Relaxed structures: Ca4As2O

Biaxial strain was applied to Ca4As2O in the (100) plane. Positive strain is tensile. Indices refer to the conventional cell of the ordered crystal (I4/mmm). The atoms and the rest of the lattice relaxed, so that the only stress is the imposed one.

Ca4As2O (I4/mmm), relaxed in HSE06 (VASP):
{"group": "I4/mmm", "cell": {"a": 4.545, "c": 15.43}, "sites": [["As", "4e", 0, 0, 0.137], ["Ca", "4c", 0, 0.5, 0], ["Ca", "4e", 0, 0, 0.3284], ["O", "2b", 0, 0, 0.5]]}

Ca4As2O (I4/mmm), -1.5% biaxial strain in the (100) plane, relaxed in HSE06 (VASP):
{"group": "Immm", "cell": {"a": 4.477, "b": 4.574, "c": 15.201}, "sites": [["As", "4i", 0, 0, 0.1371], ["Ca", "2b", 0, 0.5, 0.5], ["Ca", "2d", 0, 0.5, 0], ["Ca", "4i", 0, 0, 0.3286], ["O", "2c", 0, 0, 0.5]]}

Ca4As2O (I4/mmm), -1.5% biaxial strain in the (100) plane, relaxed in PBEsol (VASP):
{"group": "Immm", "cell": {"a": 4.441, "b": 4.535, "c": 15.051}, "sites": [["As", "4i", 0, 0, 0.1372], ["Ca", "2b", 0, 0.5, 0.5], ["Ca", "2d", 0, 0.5, 0], ["Ca", "4i", 0, 0, 0.329], ["O", "2c", 0, 0, 0.5]]}

Ca4As2O (I4/mmm), -1.5% biaxial strain in the (100) plane, relaxed in r2SCAN (VASP):
{"group": "Immm", "cell": {"a": 4.479, "b": 4.574, "c": 15.174}, "sites": [["As", "4i", 0, 0, 0.1371], ["Ca", "2b", 0, 0.5, 0.5], ["Ca", "2d", 0, 0.5, 0], ["Ca", "4i", 0, 0, 0.3289], ["O", "2c", 0, 0, 0.5]]}

Ca4As2O (I4/mmm), -0.75% biaxial strain in the (100) plane, relaxed in HSE06 (VASP):
{"group": "Immm", "cell": {"a": 4.511, "b": 4.559, "c": 15.316}, "sites": [["As", "4i", 0, 0, 0.137], ["Ca", "2b", 0, 0.5, 0.5], ["Ca", "2d", 0, 0.5, 0], ["Ca", "4i", 0, 0, 0.3285], ["O", "2c", 0, 0, 0.5]]}

Ca4As2O (I4/mmm), -0.75% biaxial strain in the (100) plane, relaxed in PBEsol (VASP):
{"group": "Immm", "cell": {"a": 4.474, "b": 4.521, "c": 15.166}, "sites": [["As", "4i", 0, 0, 0.1371], ["Ca", "2b", 0, 0.5, 0.5], ["Ca", "2d", 0, 0.5, 0], ["Ca", "4i", 0, 0, 0.3289], ["O", "2c", 0, 0, 0.5]]}

Ca4As2O (I4/mmm), -0.75% biaxial strain in the (100) plane, relaxed in r2SCAN (VASP):
{"group": "Immm", "cell": {"a": 4.513, "b": 4.56, "c": 15.29}, "sites": [["As", "4i", 0, 0, 0.137], ["Ca", "2b", 0, 0.5, 0.5], ["Ca", "2d", 0, 0.5, 0], ["Ca", "4i", 0, 0, 0.3288], ["O", "2c", 0, 0, 0.5]]}

Ca4As2O (I4/mmm), +0.75% biaxial strain in the (100) plane, relaxed in HSE06 (VASP):
{"group": "Immm", "cell": {"a": 4.532, "b": 4.579, "c": 15.548}, "sites": [["As", "4i", 0, 0, 0.3631], ["Ca", "2b", 0, 0.5, 0.5], ["Ca", "2d", 0, 0.5, 0], ["Ca", "4i", 0, 0, 0.1717], ["O", "2a", 0, 0, 0]]}

Ca4As2O (I4/mmm), +0.75% biaxial strain in the (100) plane, relaxed in PBEsol (VASP):
{"group": "Immm", "cell": {"a": 4.495, "b": 4.542, "c": 15.395}, "sites": [["As", "4i", 0, 0, 0.363], ["Ca", "2b", 0, 0.5, 0.5], ["Ca", "2d", 0, 0.5, 0], ["Ca", "4i", 0, 0, 0.1713], ["O", "2a", 0, 0, 0]]}

Ca4As2O (I4/mmm), +0.75% biaxial strain in the (100) plane, relaxed in r2SCAN (VASP):
{"group": "Immm", "cell": {"a": 4.534, "b": 4.581, "c": 15.521}, "sites": [["As", "4i", 0, 0, 0.3631], ["Ca", "2b", 0, 0.5, 0.5], ["Ca", "2d", 0, 0.5, 0], ["Ca", "4i", 0, 0, 0.1714], ["O", "2a", 0, 0, 0]]}

Ca4As2O (I4/mmm), +1.5% biaxial strain in the (100) plane, relaxed in HSE06 (VASP):
{"group": "Immm", "cell": {"a": 4.519, "b": 4.613, "c": 15.663}, "sites": [["As", "4i", 0, 0, 0.3632], ["Ca", "2b", 0, 0.5, 0.5], ["Ca", "2d", 0, 0.5, 0], ["Ca", "4i", 0, 0, 0.1717], ["O", "2a", 0, 0, 0]]}

Ca4As2O (I4/mmm), +1.5% biaxial strain in the (100) plane, relaxed in PBEsol (VASP):
{"group": "Immm", "cell": {"a": 4.483, "b": 4.576, "c": 15.51}, "sites": [["As", "4i", 0, 0, 0.3631], ["Ca", "2b", 0, 0.5, 0.5], ["Ca", "2d", 0, 0.5, 0], ["Ca", "4i", 0, 0, 0.1714], ["O", "2a", 0, 0, 0]]}

Ca4As2O (I4/mmm), +1.5% biaxial strain in the (100) plane, relaxed in r2SCAN (VASP):
{"group": "Immm", "cell": {"a": 4.522, "b": 4.615, "c": 15.637}, "sites": [["As", "4i", 0, 0, 0.3632], ["Ca", "2b", 0, 0.5, 0.5], ["Ca", "2d", 0, 0.5, 0], ["Ca", "4i", 0, 0, 0.1715], ["O", "2a", 0, 0, 0]]}

Ca4As2O (I4/mmm), +1.5% biaxial strain in the (100) plane, other dimensions held, relaxed in HSE06 (VASP):
{"group": "Immm", "cell": {"a": 4.545, "b": 4.613, "c": 15.663}, "sites": [["As", "4i", 0, 0, 0.3633], ["Ca", "2b", 0, 0.5, 0.5], ["Ca", "2d", 0, 0.5, 0], ["Ca", "4i", 0, 0, 0.1717], ["O", "2a", 0, 0, 0]]}

Ca4As2O (I4/mmm), +1.5% biaxial strain in the (100) plane, other dimensions held, relaxed in PBEsol (VASP):
{"group": "Immm", "cell": {"a": 4.508, "b": 4.576, "c": 15.51}, "sites": [["As", "4i", 0, 0, 0.3632], ["Ca", "2b", 0, 0.5, 0.5], ["Ca", "2d", 0, 0.5, 0], ["Ca", "4i", 0, 0, 0.1713], ["O", "2a", 0, 0, 0]]}

Ca4As2O (I4/mmm), +1.5% biaxial strain in the (100) plane, other dimensions held, relaxed in r2SCAN (VASP):
{"group": "Immm", "cell": {"a": 4.547, "b": 4.615, "c": 15.637}, "sites": [["As", "4i", 0, 0, 0.3633], ["Ca", "2b", 0, 0.5, 0.5], ["Ca", "2d", 0, 0.5, 0], ["Ca", "4i", 0, 0, 0.1714], ["O", "2a", 0, 0, 0]]}
